Relaxed structures: R-3m BaGeF6(01-12) on R-3m LaSb5O12(10-14)

2 cells of BaGeF6(01-12) on 1 of LaSb5O12(10-14), with [2-1-10] along [1-210]; the film is strained by +4.2% and +0.2% in the plane and −1.6% along its normal. The learned potential PET-MAD placed the film on the substrate, for up to three pairs of terminations. DFT then relaxed up to 6 Å on each side of the interface, with the rest of the substrate held and the rest of the film rigid, and the same atoms of each slab alone.

The interface (12 Ba, 72 F, 12 Ge, 6 La, 72 O and 30 Sb atoms), relaxed in r2SCAN+rVV10:
204
Lattice="7.285 0 0 0 10.0328 0 0 0 53.76" pbc="T T F"
O 6.77 6.853 6.703
Sb 1.395 6.345 6.986
O 0.045 0.133 7.604
Sb 0.007 2.056 7.672
O 6.149 7.578 7.788
O 1.693 7.929 8.037
O 1.347 5.138 8.575
O 5.78 2.18 8.934
Sb 0.101 8.704 8.902
O 1.456 2.24 8.978
O 5.606 5.07 8.973
La 3.761 3.837 9.183
O 3.626 1.197 9.937
Sb 7.187 5.265 10.082
O 5.926 9.453 10.073
O 1.364 9.505 10.21
O 0.037 7.252 10.287
Sb 5.441 1.246 10.672
Sb 1.82 1.316 10.711
O 3.579 5.37 11.077
Sb 3.642 7.369 11.077
O 4.994 3.119 11.261
O 2.269 3.16 11.263
O 7.256 1.448 11.424
O 5.054 0.375 12.408
O 5.095 7.429 12.409
O 2.218 7.477 12.437
La 0.008 8.916 12.389
O 2.187 0.461 12.466
Sb 3.637 3.921 12.46
O 0 6.421 13.409
O 2.272 4.724 13.612
O 5.013 4.724 13.612
Sb 3.642 0.519 13.816
O 3.642 2.501 13.815
Sb 1.821 6.568 14.157
Sb 5.464 6.568 14.157
O 0 0.602 14.5
Sb 0 2.583 14.499
O 1.371 8.411 14.703
O 5.914 8.411 14.703
O 3.642 6.715 14.906
O 1.438 2.691 15.858
O 5.847 2.691 15.858
La 3.642 4.196 15.877
O 1.438 5.702 15.895
O 5.847 5.702 15.895
Sb 0 9.213 15.877
O 3.642 1.678 16.847
O 1.371 10.014 17.051
O 5.914 10.014 17.051
Sb 0 5.809 17.254
O 0 7.791 17.253
Sb 1.821 1.825 17.596
Sb 5.464 1.825 17.596
O 3.642 5.891 17.938
Sb 3.642 7.873 17.937
O 2.272 3.668 18.141
O 5.013 3.668 18.141
O 0 1.972 18.344
O 2.204 0.959 19.334
O 5.081 0.959 19.334
Sb 3.642 4.47 19.315
O 2.204 7.98 19.296
O 5.081 7.98 19.296
La 0 9.486 19.315
O 0 6.968 20.285
O 2.272 5.271 20.489
O 5.013 5.271 20.489
Sb 3.642 1.066 20.692
O 3.642 3.048 20.691
Sb 1.821 7.114 21.034
Sb 5.464 7.114 21.034
O 0 1.149 21.377
Sb 0 3.13 21.375
O 1.371 8.958 21.579
O 5.914 8.958 21.579
O 3.642 7.261 21.783
O 5.818 3.177 22.696
Sb 7.28 9.765 22.748
O 1.411 3.288 22.776
La 3.635 4.754 22.76
O 1.436 6.25 22.762
O 5.854 6.229 22.762
O 3.611 2.209 23.768
O 5.906 0.492 23.945
O 1.345 0.564 23.932
Sb 0.001 6.338 24.113
O 0.004 8.326 24.119
Sb 5.468 2.336 24.455
Sb 1.793 2.422 24.514
O 3.574 6.469 24.803
Sb 3.443 8.486 24.771
O 5.017 4.195 24.914
O 2.295 4.249 25.117
O 7.263 2.502 25.233
O 4.985 8.599 26.139
O 2.084 8.684 26.132
O 5.082 1.517 26.22
Sb 3.791 5.051 26.177
La 0.146 9.879 26.152
O 2.156 1.54 26.259
O 5.51 5.906 26.846
Sb 3.658 1.695 27.511
O 3.627 3.662 27.571
O 3.099 6.295 27.612
Sb 4.706 7.441 27.665
F 6.842 7.958 28.209
F 7.033 0.854 28.549
F 0.607 5.673 28.73
O 4.345 8.706 28.926
F 5.66 2.908 29.373
F 1.028 2.839 29.515
F 5.579 6.31 29.666
Ge 7.282 6.981 29.746
F 1.598 7.762 29.741
Ba 2.832 4.756 29.914
Ge 6.904 1.868 30.048
Ba 3.176 9.725 30.692
F 5.632 0.771 30.771
F 0.786 0.702 30.865
F 6.669 8.165 30.921
F 0.496 5.911 31.152
F 3.241 2.232 31.42
F 6.873 2.744 31.645
F 3.359 6.73 31.672
F 1.916 3.825 32.76
F 4.451 3.893 32.794
F 1.902 8.531 32.75
F 4.467 8.664 32.814
Ba 6.834 0.024 33.158
Ge 3.21 2.662 33.173
Ba 6.826 4.952 33.314
Ge 3.228 7.425 33.3
F 2.008 1.345 33.558
F 4.463 1.409 33.583
F 2.005 6.232 33.863
F 4.514 6.325 33.92
F 6.874 2.449 34.633
F 6.874 7.466 34.633
F 3.181 3.15 34.914
F 3.181 8.167 34.914
F 0.807 4.326 35.726
F 5.598 4.348 35.717
F 0.807 9.342 35.726
F 5.598 9.364 35.717
Ba 3.205 0.647 36.286
Ge 6.849 3.155 36.288
Ba 3.205 5.664 36.286
Ge 6.849 8.171 36.288
F 5.605 1.984 36.85
F 5.605 7 36.85
F 0.813 1.96 36.859
F 0.813 6.976 36.859
F 3.231 3.159 37.662
F 3.231 8.175 37.662
F 6.824 3.86 37.943
F 6.824 8.876 37.943
F 1.955 0.041 38.745
F 1.955 5.057 38.745
F 4.449 0.019 38.755
F 4.449 5.035 38.755
Ba 6.847 1.357 39.315
Ge 3.206 3.864 39.317
Ba 6.847 6.373 39.315
Ge 3.206 8.881 39.317
F 1.963 2.693 39.879
F 4.456 2.669 39.888
F 1.963 7.709 39.879
F 4.456 7.686 39.888
F 6.874 3.869 40.691
F 6.874 8.885 40.691
F 3.181 4.57 40.972
F 3.181 9.586 40.972
F 5.588 0.699 41.818
F 0.787 0.75 41.835
F 5.588 5.715 41.818
F 0.787 5.767 41.835
Ge 6.85 4.548 42.343
Ge 6.85 9.564 42.343
Ba 3.207 2.03 42.419
Ba 3.207 7.046 42.419
F 5.634 3.322 42.885
F 0.826 3.38 42.904
F 5.634 8.338 42.885
F 0.826 8.396 42.904
F 3.245 4.509 43.789
F 3.245 9.526 43.789
F 6.822 0.175 44.042
F 6.822 5.191 44.042
F 1.94 1.363 44.809
F 4.449 1.408 44.839
F 1.94 6.379 44.809
F 4.449 6.424 44.839
Ba 6.854 2.626 45.241
Ba 6.854 7.642 45.241
Ge 3.21 0.167 45.479
Ge 3.21 5.184 45.479
F 1.854 4.056 45.887
F 4.59 4.101 45.923
F 1.854 9.072 45.887
F 4.59 9.117 45.923
F 3.177 0.934 47.036
F 3.177 5.95 47.036

The strained slab of R-3m BaGeF6(01-12) alone (12 Ba, 72 F and 12 Ge atoms), relaxed in r2SCAN+rVV10:
96
Lattice="7.285 0 0 0 10.0328 0 0 0 32" pbc="T T F"
F 6.865 1.048 6.793
F 6.864 6.065 6.795
F 0.933 2.919 7.947
F 5.495 2.91 7.941
F 0.934 7.934 7.949
F 5.494 7.924 7.942
Ge 6.859 1.802 8.356
Ge 6.859 6.819 8.358
Ba 3.219 4.353 8.581
Ba 3.219 9.37 8.582
F 0.834 0.585 9.004
F 5.609 0.575 8.999
F 0.835 5.602 9.004
F 5.608 5.592 8.999
F 3.233 1.795 9.763
F 3.235 6.811 9.762
F 6.853 2.466 10.051
F 6.853 7.483 10.052
F 1.973 3.625 10.905
F 4.449 3.65 10.918
F 1.973 8.643 10.906
F 4.449 8.667 10.919
Ba 6.862 4.954 11.386
Ba 6.862 9.97 11.386
Ge 3.219 2.438 11.459
Ge 3.219 7.454 11.459
F 1.988 1.231 11.965
F 4.474 1.262 11.979
F 1.988 6.247 11.965
F 4.474 6.278 11.978
F 6.893 2.415 12.83
F 6.893 7.431 12.83
F 3.201 3.116 13.111
F 3.201 8.132 13.111
F 0.826 4.291 13.923
F 5.617 4.313 13.914
F 0.826 9.308 13.923
F 5.617 9.33 13.914
Ba 3.224 0.613 14.483
Ge 6.868 3.12 14.485
Ba 3.224 5.629 14.483
Ge 6.868 8.137 14.485
F 5.625 1.949 15.047
F 5.625 6.965 15.047
F 0.833 1.925 15.057
F 0.833 6.942 15.057
F 3.25 3.124 15.859
F 3.25 8.141 15.859
F 6.843 3.825 16.14
F 6.843 8.842 16.14
F 1.974 0.006 16.943
F 1.974 5.023 16.943
F 4.469 5.001 16.952
F 4.469 10.017 16.952
Ba 6.867 1.323 17.512
Ge 3.226 3.83 17.514
Ba 6.867 6.339 17.512
Ge 3.226 8.846 17.514
F 4.475 2.635 18.085
F 1.982 2.658 18.076
F 1.982 7.675 18.076
F 4.475 7.651 18.085
F 6.893 3.834 18.888
F 6.893 8.85 18.888
F 3.201 4.535 19.169
F 3.201 9.551 19.169
F 0.806 0.716 20.032
F 5.608 0.664 20.015
F 0.806 5.732 20.032
F 5.608 5.68 20.015
Ge 6.87 4.513 20.54
Ge 6.87 9.529 20.54
Ba 3.227 1.996 20.617
Ba 3.227 7.012 20.617
F 0.845 3.345 21.101
F 5.654 3.287 21.082
F 5.654 8.304 21.082
F 0.845 8.362 21.101
F 3.265 4.475 21.986
F 3.265 9.491 21.986
F 6.841 0.14 22.239
F 6.841 5.157 22.239
F 1.959 1.328 23.006
F 4.469 1.373 23.036
F 1.959 6.344 23.006
F 4.469 6.39 23.036
Ba 6.873 2.591 23.438
Ba 6.873 7.608 23.438
Ge 3.229 0.133 23.676
Ge 3.229 5.149 23.676
F 1.874 4.021 24.084
F 4.609 4.066 24.12
F 1.874 9.038 24.084
F 4.609 9.082 24.12
F 3.196 0.899 25.233
F 3.196 5.916 25.233
